Relaxed point defects in BaMgPF (P4/nmm)

Each is one defect in a periodic cell, named by the atoms that it adds and removes. Nearby atoms may have rearranged, and its site needn't be the most stable one. Unless it was free, the lattice is the bulk crystal's, which may come from another functional.

One F vacancy (Ba12F11Mg12P12, charge +1), loosely relaxed in r2SCAN:
47
Lattice="-4.318 8.636 0 0 -4.318 -9.5217 -8.636 -8.636 0" pbc="T T T"
F -7.448 -9.828 -9.521
F -5.397 -3.216 -9.487
F -1.061 -3.248 -9.488
F -5.39 1.083 -9.518
Ba -7.555 -7.558 -8.014
Ba -3.231 -3.237 -7.977
Ba -7.572 1.072 -8.016
Ba -3.219 1.088 -8.006
Ba -11.963 -3.247 -7.868
Ba -7.462 -3.236 -7.878
P -9.71 -5.397 -6.225
P -5.397 -5.392 -6.209
P -9.713 -1.092 -6.227
P -5.397 -1.072 -6.206
P -1.075 -1.083 -6.198
P -5.395 3.241 -6.194
Mg -7.552 -9.713 -4.763
Mg -9.71 -7.559 -4.762
Mg -5.395 -7.559 -4.777
Mg -7.556 -5.41 -4.77
Mg -9.715 -3.252 -4.79
Mg -5.379 -3.222 -4.767
Mg -7.555 -1.067 -4.77
Mg -3.236 -1.072 -4.752
Mg -5.393 1.085 -4.753
Mg -7.553 3.236 -4.765
Mg -3.233 3.226 -4.748
Mg -5.404 5.397 -4.737
P -7.535 -7.558 -3.311
P -11.862 -3.242 -3.321
P -7.554 -3.238 -3.335
P -3.243 -3.236 -3.305
P -7.573 1.078 -3.309
P -3.23 1.079 -3.31
Ba -5.396 -5.293 -1.651
Ba -9.713 -1.187 -1.652
Ba -9.694 -5.449 -1.526
Ba -1.062 -1.075 -1.515
Ba -5.41 -1.023 -1.526
Ba -5.407 3.232 -1.517
F -9.684 -3.263 -0.035
F -5.417 -3.202 -0.037
F -3.243 -1.078 -0.004
F -11.769 -0.996 -0.001
F -7.665 -0.979 -0.002
F -7.672 3.133 -0.003
F -3.232 3.23 -0.004

P in place of one Ba atom (Ba11F12Mg12P13, charge -1), relaxed in r2SCAN:
48
Lattice="-4.318 8.636 0 0 -4.318 -9.5217 -8.636 -8.636 0" pbc="T T T"
F -5.37 -7.556 -9.488
F -9.733 -7.544 -9.46
F -7.542 -5.5 -9.502
F -3.283 -5.432 -9.515
F -7.54 -1.034 -9.518
F -3.305 -1.022 -9.494
F -5.451 1.081 -9.518
Ba -7.589 -3.261 -8.054
Ba -7.571 -7.674 -8
Ba -3.182 -3.222 -8.014
Ba -7.548 1.087 -7.969
Ba -3.294 1.184 -8.005
P -10.731 -3.233 -6.938
P -5.42 -5.45 -6.217
P -9.72 -5.204 -6.206
P -9.712 -1.263 -6.202
P -5.415 -1.106 -6.229
P -1.166 -0.98 -6.204
P -5.478 3.211 -6.218
Mg -1.102 -3.221 -4.872
Mg -7.636 -9.811 -4.844
Mg -7.547 -5.359 -4.77
Mg -5.385 -3.258 -4.801
Mg -7.527 -1.15 -4.774
Mg -3.279 -1.051 -4.761
Mg -5.433 1.081 -4.806
Mg -7.578 3.209 -4.774
Mg -3.322 3.361 -4.835
Mg -5.459 -7.574 -4.736
Mg -9.814 -7.543 -4.723
Mg -9.771 -3.238 -4.479
P -7.627 -7.543 -3.431
P -3.254 -3.242 -3.365
P -7.608 1.006 -3.408
P -3.314 1.138 -3.356
P -7.535 -3.245 -3.3
P -11.969 -3.232 -3.233
Ba -5.411 3.259 -1.553
Ba -9.735 -5.412 -1.462
Ba -5.401 -5.381 -1.547
Ba -9.76 -1.086 -1.492
Ba -5.408 -1.096 -1.529
Ba -1.09 -1.065 -1.522
F -9.32 1.089 -0.388
F -7.544 -5.217 -0.186
F -11.905 -1.229 -0.156
F -1.321 1.083 -0.191
F -5.387 1.08 -0.041

Mg in place of one P atom (Ba12F12Mg13P11, charge -1), relaxed in r2SCAN:
48
Lattice="-4.318 8.636 0 0 -4.318 -9.5217 -8.636 -8.636 0" pbc="T T T"
F -7.553 -9.724 -9.508
F -9.667 -7.565 -9.512
F -7.491 -5.397 -9.497
F -3.322 -5.382 -9.506
F -5.403 -3.267 -9.488
F -9.708 -3.167 -9.456
F -1.072 -3.161 -9.452
F -7.608 -1.105 -9.495
F -5.48 1.078 -9.489
F -11.893 -5.315 -9.434
Ba -3.259 1.085 -8.067
Ba -7.522 -7.562 -7.971
Ba -3.253 -3.233 -7.959
Ba -7.6 1.075 -7.978
Ba -11.867 -3.196 -7.895
Ba -7.548 -3.24 -7.947
P -9.655 -5.478 -6.313
P -9.668 -1.031 -6.256
P -5.479 3.159 -6.328
P -5.403 -5.402 -6.212
P -5.371 -1.099 -6.196
P -0.996 -1.164 -6.082
Mg -3.251 3.247 -4.888
Mg -9.692 -7.562 -4.765
Mg -5.385 -7.538 -4.757
Mg -7.562 -5.386 -4.781
Mg -3.258 -5.416 -4.782
Mg -9.715 -3.248 -4.798
Mg -7.554 -1.089 -4.76
Mg -5.383 1.079 -4.8
Mg -5.404 -3.252 -4.747
Mg -3.212 -1.118 -4.724
Mg -11.751 -1.033 -4.718
Mg -5.435 5.241 -4.718
P -7.536 -7.491 -3.301
P -3.302 -3.282 -3.307
P -7.545 -3.241 -3.333
P -7.546 1.077 -3.324
P -3.227 1.092 -3.349
Mg -11.921 -3.209 -2.977
Ba -5.405 -1.08 -1.58
Ba -9.654 -5.399 -1.535
Ba -5.413 -5.378 -1.544
Ba -9.673 -0.992 -1.451
Ba -1.14 -1.011 -1.451
Ba -5.495 3.194 -1.5
F -5.407 -3.213 -0.046
F -3.234 3.217 -0.026
